Relaxed structures from a DFT study of these cases:
- MoO2Cl2 adsorbed on a full inhibitor layer of ethanol (bound by EtOH → C2H5O* + ½ H2; 5.7 per nm²) on bare Ru(0001)
- the reaction [C2H5O]* + MoO2Cl2 → Cl* + [C2H5O]MoO2Cl at a full inhibitor layer of ethanol (bound by EtOH → C2H5O* + ½ H2; 5.7 per nm²) on bare Ru(0001)
- the reaction MoO2Cl2 → MoO2Cl* + Cl* at a full inhibitor layer of ethanol (bound by EtOH → C2H5O* + ½ H2; 5.7 per nm²) on bare Ru(0001)
- MoO2Cl2 adsorbed on a full inhibitor layer of ethanol (bound by EtOH → C2H5O* + ½ H2; 5.7 per nm²), less one molecule per cell, on bare Ru(0001)
- the reaction MoO2Cl2 → MoOCl2* + O* at a full inhibitor layer of ethanol (bound by EtOH → C2H5O* + ½ H2; 5.7 per nm²), less one molecule per cell, on bare Ru(0001)
- the reaction MoO2Cl2 → MoO2Cl2* (between the inhibitors) at a full inhibitor layer of ethanol (bound by EtOH → C2H5O* + ½ H2; 5.7 per nm²), less one molecule per cell, on bare Ru(0001)
- the reaction MoO2Cl2 → MoO2Cl* + Cl* at a full inhibitor layer of ethanol (bound by EtOH → C2H5O* + ½ H2; 5.7 per nm²), less one molecule per cell, on bare Ru(0001)
- the reaction [C2H5O]* + MoO2Cl2 → Cl* + [C2H5O]MoO2Cl* at a full inhibitor layer of ethanol (bound by EtOH → C2H5O* + ½ H2; 5.7 per nm²), less one molecule per cell, on bare Ru(0001)

They can include metastable forms and reference structures, such as a clean host or a free molecule. Learned potentials proposed many of the starting structures, and made any amorphous part.

A slab (C16Cl2H40MoO10Ru100, net moment 0.5 μB), relaxed in r2SCAN+rVV10 with the first 50 atoms held:
169
Lattice="13.485 0 0 -6.7425 11.6784 0 0 0 27.5" pbc="T T F"
Ru 0 1.557 6
Ru 2.697 1.557 6
Ru 5.394 1.557 6
Ru 8.091 1.557 6
Ru 10.788 1.557 6
Ru -1.349 3.893 6
Ru 1.348 3.893 6
Ru 4.045 3.893 6
Ru 6.742 3.893 6
Ru 9.439 3.893 6
Ru -2.697 6.229 6
Ru 0 6.229 6
Ru 2.697 6.229 6
Ru 5.394 6.229 6
Ru 8.091 6.229 6
Ru -4.046 8.564 6
Ru -1.349 8.564 6
Ru 1.348 8.564 6
Ru 4.045 8.564 6
Ru 6.742 8.564 6
Ru -5.394 10.9 6
Ru -2.697 10.9 6
Ru 0 10.9 6
Ru 2.697 10.9 6
Ru 5.394 10.9 6
Ru 1.348 0.779 8.126
Ru 4.045 0.779 8.126
Ru 6.742 0.779 8.126
Ru 9.439 0.779 8.126
Ru 12.136 0.779 8.126
Ru 0 3.114 8.126
Ru 2.697 3.114 8.126
Ru 5.394 3.114 8.126
Ru 8.091 3.114 8.126
Ru 10.788 3.114 8.126
Ru -1.349 5.45 8.126
Ru 1.348 5.45 8.126
Ru 4.045 5.45 8.126
Ru 6.742 5.45 8.126
Ru 9.439 5.45 8.126
Ru -2.697 7.786 8.126
Ru 0 7.786 8.126
Ru 2.697 7.786 8.126
Ru 5.394 7.786 8.126
Ru 8.091 7.786 8.126
Ru -4.046 10.121 8.126
Ru -1.349 10.121 8.126
Ru 1.348 10.121 8.126
Ru 4.045 10.121 8.126
Ru 6.742 10.121 8.126
Ru 2.683 1.55 10.241
Ru 0.02 1.551 10.238
Ru 10.777 1.556 10.248
Ru -1.354 3.905 10.248
Ru 4.054 3.906 10.242
Ru 0.005 6.227 10.227
Ru 8.095 6.237 10.244
Ru -4.056 8.556 10.24
Ru -1.329 8.564 10.248
Ru -0.005 10.898 10.246
Ru 2.718 10.887 10.246
Ru 5.405 1.553 10.254
Ru 8.088 1.569 10.259
Ru 1.354 3.902 10.277
Ru 6.736 3.884 10.254
Ru 9.439 3.887 10.253
Ru -2.697 6.215 10.274
Ru 2.699 6.22 10.269
Ru 5.39 6.227 10.266
Ru 1.344 8.563 10.266
Ru 4.056 8.576 10.256
Ru 6.744 8.557 10.262
Ru -5.389 10.908 10.267
Ru -2.692 10.906 10.25
Ru 5.386 10.889 10.273
Ru 6.778 0.748 12.314
Ru 4.048 0.827 12.298
Ru 9.394 0.765 12.304
Ru 12.114 0.824 12.276
Ru -0.027 3.084 12.29
Ru 2.742 3.105 12.291
Ru 5.348 3.098 12.318
Ru 10.838 3.094 12.315
Ru 8.09 3.153 12.321
Ru 6.777 5.445 12.319
Ru 9.421 5.425 12.307
Ru -1.331 5.469 12.311
Ru 1.349 5.456 12.33
Ru 4.039 5.469 12.3
Ru 5.415 7.743 12.299
Ru -2.72 7.816 12.289
Ru 0.018 7.76 12.32
Ru 2.733 7.785 12.303
Ru 8.07 7.781 12.297
Ru -4.006 10.082 12.291
Ru -1.383 10.082 12.313
Ru 1.321 10.146 12.291
Ru 6.766 10.096 12.304
Ru 1.34 0.742 12.355
Ru 4.054 10.093 12.366
O -1.327 2.369 13.847
O -0.033 6.204 13.824
O -2.681 9.317 13.85
O 1.342 11.646 13.847
O 3.99 2.365 13.871
O 8.092 4.698 13.856
O 1.29 0.522 14.339
H 2.908 8.25 14.325
H 7.229 10.261 14.279
O 4.035 10.016 14.356
H 5.345 7.658 14.658
H 6.083 11.583 14.674
C -6.359 11.273 14.826
C 3.587 8.877 14.997
H 2.885 4.518 15.076
H 9.435 6.568 15.243
H 7.704 6.973 15.218
H 6.418 1.421 15.292
C -1.319 2.45 15.279
C 3.721 2.546 15.269
H 4.638 4.494 15.341
C 8.139 4.861 15.278
C -0.15 6.109 15.252
C -2.625 9.373 15.277
H -1.592 11.246 15.312
C 1.236 11.631 15.272
H -3.354 11.39 15.377
H 10.086 2.031 15.486
H 2.762 2.061 15.474
H 8.035 2.092 15.48
H 0.057 5.073 15.529
H -1.193 6.338 15.504
C 4.705 7.987 15.496
H 0.597 10.783 15.545
H 11.111 0.587 15.556
H -0.338 2.1 15.614
H -1.427 3.504 15.551
C 3.693 4.015 15.618
C 8.453 6.292 15.64
H 0.629 8.08 15.601
H -1.768 8.771 15.6
H 8.914 4.195 15.667
H 7.169 4.546 15.679
H 1.835 6.782 15.7
H -3.536 8.903 15.664
C -2.501 10.805 15.729
H 2.237 11.455 15.674
C 7.394 1.255 15.758
H 4.504 2.026 15.83
H 2.918 9.153 15.829
C 11.036 1.636 15.853
C 0.803 7.052 15.934
H 4.315 7.089 15.983
H 5.341 8.528 16.199
C -6.129 10.967 16.296
H -5.17 10.477 16.461
H 3.529 4.146 16.691
H 8.471 6.411 16.726
H 6.56 10.326 16.677
H 7.278 1.248 16.845
H -2.453 10.862 16.819
H 0.602 0.224 16.862
H 11.035 1.708 16.942
H 0.663 6.998 17.015
O 10.284 4.324 17.598
O -0.441 4.606 17.993
Cl -2.2 7.361 18.293
Mo -1.986 5.091 18.502
Cl -2.262 4.664 20.718

A slab (C16Cl2H40MoO10Ru100), relaxed in r2SCAN+rVV10 with the first 50 atoms held:
169
Lattice="13.485 0 0 -6.7425 11.6784 0 0 0 27.5" pbc="T T F"
Ru 0 1.557 6
Ru 2.697 1.557 6
Ru 5.394 1.557 6
Ru 8.091 1.557 6
Ru 10.788 1.557 6
Ru -1.349 3.893 6
Ru 1.348 3.893 6
Ru 4.045 3.893 6
Ru 6.742 3.893 6
Ru 9.439 3.893 6
Ru -2.697 6.229 6
Ru 0 6.229 6
Ru 2.697 6.229 6
Ru 5.394 6.229 6
Ru 8.091 6.229 6
Ru -4.046 8.564 6
Ru -1.349 8.564 6
Ru 1.348 8.564 6
Ru 4.045 8.564 6
Ru 6.742 8.564 6
Ru -5.394 10.9 6
Ru -2.697 10.9 6
Ru 0 10.9 6
Ru 2.697 10.9 6
Ru 5.394 10.9 6
Ru 1.348 0.779 8.126
Ru 4.045 0.779 8.126
Ru 6.742 0.779 8.126
Ru 9.439 0.779 8.126
Ru 12.136 0.779 8.126
Ru 0 3.114 8.126
Ru 2.697 3.114 8.126
Ru 5.394 3.114 8.126
Ru 8.091 3.114 8.126
Ru 10.788 3.114 8.126
Ru -1.349 5.45 8.126
Ru 1.348 5.45 8.126
Ru 4.045 5.45 8.126
Ru 6.742 5.45 8.126
Ru 9.439 5.45 8.126
Ru -2.697 7.786 8.126
Ru 0 7.786 8.126
Ru 2.697 7.786 8.126
Ru 5.394 7.786 8.126
Ru 8.091 7.786 8.126
Ru -4.046 10.121 8.126
Ru -1.349 10.121 8.126
Ru 1.348 10.121 8.126
Ru 4.045 10.121 8.126
Ru 6.742 10.121 8.126
Ru 2.67 1.549 10.245
Ru 10.776 1.549 10.243
Ru 5.404 1.555 10.243
Ru 4.056 3.906 10.24
Ru 6.748 3.88 10.245
Ru 9.438 3.894 10.248
Ru 0.006 6.23 10.249
Ru 2.688 6.23 10.241
Ru 8.102 6.239 10.239
Ru -4.05 8.549 10.248
Ru -1.347 8.563 10.247
Ru 6.744 8.558 10.232
Ru -2.698 10.905 10.248
Ru 0.002 1.565 10.263
Ru 8.091 1.563 10.255
Ru -1.34 3.89 10.263
Ru 1.341 3.889 10.252
Ru -2.693 6.226 10.265
Ru 5.387 6.225 10.257
Ru 1.349 8.575 10.276
Ru 4.036 8.567 10.257
Ru -5.399 10.912 10.274
Ru -0.004 10.893 10.273
Ru 2.694 10.891 10.268
Ru 5.391 10.899 10.278
Ru 4.058 0.821 12.289
Ru 6.746 0.791 12.283
Ru 9.421 0.796 12.286
Ru 12.117 0.811 12.295
Ru 2.76 3.107 12.27
Ru 5.353 3.091 12.3
Ru 8.119 3.144 12.322
Ru 10.802 3.078 12.306
Ru 1.311 5.396 12.285
Ru 4.045 5.447 12.276
Ru 6.749 5.407 12.28
Ru 9.417 5.426 12.303
Ru -1.386 5.493 12.281
Ru 2.723 7.715 12.317
Ru -2.721 7.814 12.305
Ru -0.009 7.77 12.339
Ru 5.446 7.783 12.291
Ru 8.029 7.787 12.316
Ru -4.013 10.105 12.286
Ru -1.398 10.117 12.302
Ru 4.048 10.134 12.34
Ru 6.751 10.103 12.282
Ru 1.351 0.757 12.371
Ru 1.319 10.186 12.36
Ru -0.016 3.17 12.456
O 12.059 2.327 13.871
O 4.086 2.364 13.871
O 8.215 4.651 13.9
O -2.78 9.295 13.852
O 0.513 4.554 14.018
O 6.676 8.122 13.968
O 1.476 0.827 14.346
O 2.896 7.315 14.269
H 9.11 0.494 14.435
H 6.555 0.951 14.531
O 1.252 10.43 14.532
H 2.422 4.455 14.778
Cl -0.085 7.718 14.776
Cl 4.193 9.955 14.799
H -5.749 10.56 14.867
H 13.166 0.043 15.01
H 1.393 3.064 15.129
C 1.409 4.159 15.069
H -3.014 5.676 15.081
H 6.768 6.391 15.087
Mo 2.098 8.708 15.115
C 1.656 11.661 15.126
H 5.891 3.802 15.164
H 5.251 7.288 15.192
C 6.341 7.397 15.161
C -5.976 11.603 15.155
C 4.213 2.482 15.288
C -1.379 2.585 15.275
C 8.627 4.578 15.266
C -2.973 9.258 15.268
C 7.218 0.867 15.412
H 9.148 3.627 15.409
H -1.549 3.657 15.411
H 4.358 4.65 15.357
H 9.058 6.681 15.394
H -4.05 9.305 15.459
H -2.615 11.35 15.472
H 4.787 1.625 15.646
H -0.369 2.351 15.616
C 9.531 5.73 15.639
H -2.592 8.303 15.639
H 7.551 1.876 15.665
H 10.088 1.967 15.682
H 3.214 2.408 15.723
C 4.919 3.764 15.665
H -1.178 10.321 15.677
H 11.291 0.698 15.931
H 7.729 4.571 15.896
C -2.243 10.414 15.895
C 11.098 1.766 16.038
H 2.223 11.46 16.04
H 6.619 0.469 16.231
C 1.059 4.794 16.397
H 1.211 5.872 16.375
C 6.816 8.116 16.402
H 7.898 8.257 16.401
H 6.336 9.092 16.479
C 1.12 0.142 16.617
H 5.071 3.81 16.747
H 0.023 4.599 16.677
H 9.751 5.71 16.711
O 2.155 8.583 16.797
H -4.561 11.638 16.789
H 0.902 1.171 16.918
H -2.387 10.428 16.978
H 11.148 2.026 17.099
H 1.708 4.375 17.172
H 6.549 7.532 17.287
H -6.2 11.149 17.257

A slab (C16Cl2H40MoO10Ru100, net moment 0.6 μB), relaxed in r2SCAN+rVV10 with the first 50 atoms held:
169
Lattice="13.485 0 0 -6.7425 11.6784 0 0 0 27.5" pbc="T T F"
Ru 0 1.557 6
Ru 2.697 1.557 6
Ru 5.394 1.557 6
Ru 8.091 1.557 6
Ru 10.788 1.557 6
Ru -1.349 3.893 6
Ru 1.348 3.893 6
Ru 4.045 3.893 6
Ru 6.742 3.893 6
Ru 9.439 3.893 6
Ru -2.697 6.229 6
Ru 0 6.229 6
Ru 2.697 6.229 6
Ru 5.394 6.229 6
Ru 8.091 6.229 6
Ru -4.046 8.564 6
Ru -1.349 8.564 6
Ru 1.348 8.564 6
Ru 4.045 8.564 6
Ru 6.742 8.564 6
Ru -5.394 10.9 6
Ru -2.697 10.9 6
Ru 0 10.9 6
Ru 2.697 10.9 6
Ru 5.394 10.9 6
Ru 1.348 0.779 8.126
Ru 4.045 0.779 8.126
Ru 6.742 0.779 8.126
Ru 9.439 0.779 8.126
Ru 12.136 0.779 8.126
Ru 0 3.114 8.126
Ru 2.697 3.114 8.126
Ru 5.394 3.114 8.126
Ru 8.091 3.114 8.126
Ru 10.788 3.114 8.126
Ru -1.349 5.45 8.126
Ru 1.348 5.45 8.126
Ru 4.045 5.45 8.126
Ru 6.742 5.45 8.126
Ru 9.439 5.45 8.126
Ru -2.697 7.786 8.126
Ru 0 7.786 8.126
Ru 2.697 7.786 8.126
Ru 5.394 7.786 8.126
Ru 8.091 7.786 8.126
Ru -4.046 10.121 8.126
Ru -1.349 10.121 8.126
Ru 1.348 10.121 8.126
Ru 4.045 10.121 8.126
Ru 6.742 10.121 8.126
Ru 2.67 1.549 10.245
Ru 10.775 1.548 10.244
Ru 5.405 1.555 10.244
Ru 4.056 3.906 10.242
Ru 6.748 3.88 10.245
Ru 9.439 3.893 10.248
Ru 0.004 6.23 10.247
Ru 2.688 6.23 10.239
Ru 8.102 6.239 10.239
Ru -4.049 8.55 10.249
Ru -1.347 8.563 10.246
Ru 6.745 8.557 10.232
Ru -2.698 10.905 10.25
Ru 0.002 1.564 10.262
Ru 8.091 1.564 10.257
Ru -1.341 3.89 10.264
Ru 1.341 3.888 10.251
Ru -2.693 6.227 10.267
Ru 5.387 6.224 10.257
Ru 1.349 8.575 10.273
Ru 4.035 8.568 10.257
Ru -5.399 10.911 10.276
Ru -0.004 10.893 10.273
Ru 2.695 10.891 10.268
Ru 5.392 10.899 10.278
Ru 4.057 0.821 12.29
Ru 6.745 0.791 12.284
Ru 9.421 0.795 12.288
Ru 12.118 0.811 12.294
Ru 2.761 3.106 12.27
Ru 5.353 3.092 12.3
Ru 8.12 3.147 12.322
Ru 10.801 3.076 12.307
Ru 1.311 5.396 12.281
Ru 6.751 5.409 12.28
Ru 9.415 5.426 12.303
Ru -1.383 5.491 12.282
Ru 4.039 5.452 12.279
Ru 2.726 7.717 12.308
Ru -2.721 7.817 12.305
Ru -0.007 7.769 12.333
Ru 5.444 7.785 12.286
Ru 8.032 7.787 12.315
Ru -4.011 10.108 12.289
Ru -1.398 10.114 12.301
Ru 4.049 10.134 12.341
Ru 6.749 10.099 12.284
Ru 1.351 0.759 12.371
Ru 1.32 10.18 12.358
Ru -0.016 3.169 12.455
O 12.062 2.32 13.869
O 4.087 2.368 13.871
O 8.219 4.65 13.903
O -2.769 9.3 13.855
O 0.513 4.553 14.014
O 6.682 8.139 13.958
O 1.471 0.853 14.341
O 2.927 7.297 14.261
H 9.131 0.477 14.419
H 6.563 0.954 14.506
O 1.238 10.428 14.517
H 2.422 4.484 14.778
Cl -0.081 7.674 14.762
Cl 4.213 9.953 14.797
H -5.638 10.565 14.872
H 1.416 3.072 15.117
H 5.894 3.817 15.148
C 1.414 4.166 15.066
H -3.004 5.674 15.075
H 6.781 6.419 15.093
Mo 2.105 8.702 15.111
C 1.662 11.654 15.102
H 6.482 11.657 15.063
H 5.266 7.322 15.203
C 6.355 7.427 15.162
C -5.908 11.593 15.171
C 4.221 2.492 15.287
C -1.361 2.564 15.276
C 8.637 4.577 15.268
C -2.918 9.261 15.279
C 7.235 0.878 15.382
H -1.522 3.636 15.423
H 9.157 3.626 15.409
H 4.361 4.661 15.354
H 9.07 6.68 15.399
H -3.984 9.355 15.505
H -2.463 11.332 15.502
H 4.797 1.637 15.645
H 7.577 1.888 15.617
H -0.349 2.32 15.603
C 9.544 5.727 15.639
H -2.57 8.286 15.628
H -1.065 10.243 15.632
H 10.104 1.963 15.703
H 3.223 2.419 15.726
C 4.927 3.777 15.656
H 11.297 0.677 15.912
H 7.741 4.57 15.9
C -2.115 10.374 15.893
C 11.117 1.744 16.04
H 2.221 11.45 16.02
H 6.636 0.496 16.209
C 1.055 4.785 16.399
H 1.183 5.866 16.383
C 6.847 8.158 16.389
H 7.93 8.288 16.377
H 6.377 9.139 16.456
C 1.228 0.152 16.62
H 2.307 0.044 16.746
H 5.089 3.823 16.738
H 0.026 4.564 16.684
H 9.769 5.704 16.709
O 2.086 8.648 16.799
H 0.951 1.162 16.935
H -2.213 10.373 16.982
H 11.186 1.986 17.104
H 1.718 4.374 17.166
H 6.582 7.588 17.284
H -6.016 11.119 17.279

A slab (C16Cl2H40MoO10Ru100), relaxed in r2SCAN+rVV10 with the first 50 atoms held:
169
Lattice="13.485 0 0 -6.7425 11.6784 0 0 0 27.5" pbc="T T F"
Ru 0 1.557 6
Ru 2.697 1.557 6
Ru 5.394 1.557 6
Ru 8.091 1.557 6
Ru 10.788 1.557 6
Ru -1.349 3.893 6
Ru 1.348 3.893 6
Ru 4.045 3.893 6
Ru 6.742 3.893 6
Ru 9.439 3.893 6
Ru -2.697 6.229 6
Ru 0 6.229 6
Ru 2.697 6.229 6
Ru 5.394 6.229 6
Ru 8.091 6.229 6
Ru -4.046 8.564 6
Ru -1.349 8.564 6
Ru 1.348 8.564 6
Ru 4.045 8.564 6
Ru 6.742 8.564 6
Ru -5.394 10.9 6
Ru -2.697 10.9 6
Ru 0 10.9 6
Ru 2.697 10.9 6
Ru 5.394 10.9 6
Ru 1.348 0.779 8.126
Ru 4.045 0.779 8.126
Ru 6.742 0.779 8.126
Ru 9.439 0.779 8.126
Ru 12.136 0.779 8.126
Ru 0 3.114 8.126
Ru 2.697 3.114 8.126
Ru 5.394 3.114 8.126
Ru 8.091 3.114 8.126
Ru 10.788 3.114 8.126
Ru -1.349 5.45 8.126
Ru 1.348 5.45 8.126
Ru 4.045 5.45 8.126
Ru 6.742 5.45 8.126
Ru 9.439 5.45 8.126
Ru -2.697 7.786 8.126
Ru 0 7.786 8.126
Ru 2.697 7.786 8.126
Ru 5.394 7.786 8.126
Ru 8.091 7.786 8.126
Ru -4.046 10.121 8.126
Ru -1.349 10.121 8.126
Ru 1.348 10.121 8.126
Ru 4.045 10.121 8.126
Ru 6.742 10.121 8.126
Ru 0.023 1.551 10.23
Ru 8.091 1.568 10.249
Ru 10.774 1.555 10.244
Ru -1.358 3.906 10.244
Ru 6.743 3.894 10.212
Ru 0 6.226 10.228
Ru 8.097 6.237 10.246
Ru -4.056 8.555 10.234
Ru -1.333 8.566 10.247
Ru 4.051 8.57 10.248
Ru -2.697 10.906 10.233
Ru 2.711 10.889 10.239
Ru 2.687 1.562 10.29
Ru 5.397 1.555 10.274
Ru 1.361 3.898 10.259
Ru 4.046 3.895 10.275
Ru 9.444 3.89 10.251
Ru -2.693 6.217 10.277
Ru 2.699 6.209 10.276
Ru 5.383 6.217 10.274
Ru 1.351 8.563 10.264
Ru 6.738 8.556 10.265
Ru -5.391 10.91 10.26
Ru -0.002 10.888 10.251
Ru 5.385 10.89 10.264
Ru 4.053 0.748 12.342
Ru 6.783 0.733 12.291
Ru 9.39 0.755 12.302
Ru 12.11 0.83 12.262
Ru -0.032 3.087 12.263
Ru 10.835 3.09 12.309
Ru 8.119 3.164 12.291
Ru 9.422 5.432 12.312
Ru -1.332 5.48 12.311
Ru 1.306 5.474 12.298
Ru 6.802 5.456 12.294
Ru -2.73 7.816 12.295
Ru 0.008 7.764 12.307
Ru 2.719 7.793 12.292
Ru 5.421 7.771 12.295
Ru 8.072 7.783 12.287
Ru -3.995 10.067 12.269
Ru -1.386 10.081 12.305
Ru 1.337 10.142 12.297
Ru 4.055 10.101 12.346
Ru 6.743 10.105 12.294
Ru 1.315 0.718 12.36
Ru 5.472 3.066 12.352
Ru 4.059 5.461 12.352
Ru 2.654 3.101 12.46
O -1.35 2.34 13.832
O 8.12 4.701 13.844
O -0.134 6.312 13.862
O -2.742 9.376 13.877
O 1.362 11.613 13.854
H 6.377 10.644 14.224
O 1.112 0.458 14.324
O 5.958 2.929 14.299
O 4.026 9.984 14.342
O 4.149 0.695 14.404
H 3.148 8.092 14.361
Mo 4.2 2.471 14.496
O 2.31 3.068 14.538
H 4.938 8.13 14.495
H -5.405 10.089 14.494
Cl 4.296 5.414 14.726
C -6.112 10.905 14.733
H 0.451 3.81 14.771
C 4.012 8.695 14.806
H 1.758 4.963 15.046
C 1.432 3.939 15.237
C -0.419 6.522 15.248
H 8.936 6.81 15.218
H 11.059 0.413 15.323
H 9.986 1.821 15.262
C 12.063 2.303 15.259
C 8.123 4.824 15.27
H 7.161 6.744 15.31
H -1.371 7.061 15.306
C -3.009 9.599 15.276
C 1.399 11.379 15.275
H 0.865 8.231 15.376
H -3.659 10.471 15.354
H 0.853 10.449 15.457
H 2.443 11.208 15.535
H -0.464 1.916 15.614
H -1.547 3.334 15.611
H 7.248 4.283 15.64
H 9.034 4.335 15.634
H -3.539 8.717 15.649
C 10.915 1.434 15.686
H -0.563 5.543 15.715
C 8.087 6.281 15.664
H -1.293 10.783 15.653
H 7.968 1.796 15.76
H 6.455 0.917 15.851
H 1.637 6.731 15.891
C 0.701 7.29 15.908
C 7.523 0.84 16.037
H -1.039 9.053 15.967
C -1.746 9.874 16.042
C 7.089 10.859 16.226
C 3.882 8.626 16.318
H 6.887 9.831 16.535
H 6.236 11.48 16.498
H 2.932 9.061 16.635
C 1.378 3.648 16.719
H 3.934 7.592 16.659
H 10.821 1.417 16.775
H 8.135 6.384 16.751
H 4.691 9.196 16.777
H -5.513 11.219 16.759
Cl 4.453 2.536 16.872
H 1.287 2.575 16.898
H 0.452 7.513 16.948
H 7.669 0.686 17.11
H 0.506 4.148 17.15
H -1.983 10.04 17.096
H 2.272 4 17.229

A slab (C16H40O8Ru100), relaxed in r2SCAN+rVV10 with the first 50 atoms held:
164
Lattice="13.485 0 0 -6.7425 11.6784 0 0 0 25" pbc="T T F"
Ru 0 1.557 6
Ru 2.697 1.557 6
Ru 5.394 1.557 6
Ru 8.091 1.557 6
Ru 10.788 1.557 6
Ru -1.349 3.893 6
Ru 1.348 3.893 6
Ru 4.045 3.893 6
Ru 6.742 3.893 6
Ru 9.439 3.893 6
Ru -2.697 6.229 6
Ru 0 6.229 6
Ru 2.697 6.229 6
Ru 5.394 6.229 6
Ru 8.091 6.229 6
Ru -4.046 8.564 6
Ru -1.349 8.564 6
Ru 1.348 8.564 6
Ru 4.045 8.564 6
Ru 6.742 8.564 6
Ru -5.394 10.9 6
Ru -2.697 10.9 6
Ru 0 10.9 6
Ru 2.697 10.9 6
Ru 5.394 10.9 6
Ru 1.348 0.779 8.126
Ru 4.045 0.779 8.126
Ru 6.742 0.779 8.126
Ru 9.439 0.779 8.126
Ru 12.136 0.779 8.126
Ru 0 3.114 8.126
Ru 2.697 3.114 8.126
Ru 5.394 3.114 8.126
Ru 8.091 3.114 8.126
Ru 10.788 3.114 8.126
Ru -1.349 5.45 8.126
Ru 1.348 5.45 8.126
Ru 4.045 5.45 8.126
Ru 6.742 5.45 8.126
Ru 9.439 5.45 8.126
Ru -2.697 7.786 8.126
Ru 0 7.786 8.126
Ru 2.697 7.786 8.126
Ru 5.394 7.786 8.126
Ru 8.091 7.786 8.126
Ru -4.046 10.121 8.126
Ru -1.349 10.121 8.126
Ru 1.348 10.121 8.126
Ru 4.045 10.121 8.126
Ru 6.742 10.121 8.126
Ru 5.41 1.546 10.247
Ru 10.791 1.557 10.237
Ru 1.356 3.89 10.248
Ru 4.045 3.906 10.241
Ru 6.74 3.886 10.232
Ru 9.451 3.9 10.248
Ru 0.005 6.235 10.246
Ru -1.344 8.559 10.249
Ru 1.344 8.558 10.237
Ru 4.046 8.55 10.249
Ru 6.74 8.559 10.244
Ru 8.08 1.541 10.257
Ru 0.003 1.557 10.269
Ru 2.691 1.559 10.251
Ru -1.357 3.893 10.255
Ru -2.698 6.224 10.299
Ru 2.705 6.222 10.256
Ru 5.383 6.227 10.269
Ru 8.106 6.241 10.257
Ru -4.05 8.553 10.259
Ru -5.379 10.894 10.256
Ru -2.699 10.904 10.256
Ru -0.006 10.906 10.258
Ru 2.689 10.911 10.254
Ru 5.39 10.899 10.281
Ru 6.781 0.746 12.298
Ru 1.319 0.751 12.307
Ru 4.054 0.815 12.31
Ru 9.428 0.807 12.315
Ru 2.747 3.108 12.314
Ru 5.356 3.081 12.291
Ru 8.052 3.147 12.284
Ru 10.785 3.096 12.3
Ru 0.038 3.179 12.308
Ru 1.327 5.434 12.304
Ru 6.747 5.397 12.281
Ru 9.427 5.418 12.328
Ru -1.323 5.455 12.323
Ru 4.024 5.487 12.298
Ru -2.691 7.802 12.32
Ru -0.006 7.784 12.286
Ru 2.693 7.802 12.312
Ru 5.439 7.776 12.331
Ru 8.021 7.812 12.339
Ru -3.987 10.104 12.318
Ru -1.361 10.106 12.313
Ru 1.359 10.103 12.315
Ru 3.997 10.083 12.296
Ru 6.767 10.149 12.292
Ru 12.131 0.794 12.375
O 10.739 1.599 13.842
O 4.114 2.391 13.897
O 8.069 4.548 13.89
O 0.12 4.683 13.898
O 2.509 9.235 13.909
O -2.658 9.337 13.868
O -6.615 11.618 13.888
O 6.665 8.078 14.017
H 5.148 4.638 14.934
H 7.071 6.328 15.019
H 1.947 1.327 15.141
H 1.072 8.339 15.063
C 6.55 7.272 15.186
C 2.012 8.897 15.198
C 10.83 1.509 15.261
C 4.438 2.636 15.263
H 8.335 3.1 15.325
C 8.186 4.185 15.265
H 3.436 4.54 15.349
H 10.247 4.723 15.311
C 0.546 4.819 15.252
H 1.093 5.766 15.343
H 5.493 7.039 15.348
C -2.475 9.339 15.276
H -5.548 10.621 15.317
H 3.991 11.04 15.258
H -1.375 11.181 15.324
C -6.256 11.457 15.251
H 3.24 7.154 15.399
H 9.177 0.169 15.465
H 11.887 1.59 15.53
H 5.43 2.207 15.451
H 1.249 4.006 15.467
H -1.604 8.708 15.498
H -3.123 11.372 15.512
C 4.42 4.117 15.564
C 10.234 0.209 15.738
H 10.305 2.366 15.693
H -3.357 8.875 15.731
H 1.773 9.824 15.729
C 1.11 1.046 15.787
H 0.4 1.876 15.779
H 7.241 4.411 15.772
H 9.172 6.01 15.848
C -2.269 10.747 15.783
H 6.329 11.177 15.814
H 3.715 2.106 15.892
C 9.342 4.931 15.885
H -1.3 5.632 15.98
C 3.023 8.07 15.956
H -1.193 3.869 16.09
H 3.956 8.625 16.078
C -0.629 4.797 16.195
H 8.158 8.267 16.218
C 7.115 7.993 16.39
H 4.662 4.302 16.615
H 6.551 8.903 16.599
H 10.33 0.111 16.823
H 1.472 0.902 16.808
H 9.499 4.633 16.926
H 2.641 7.803 16.944
H -2.154 10.753 16.87
H -0.287 4.88 17.23
H 7.07 7.347 17.272
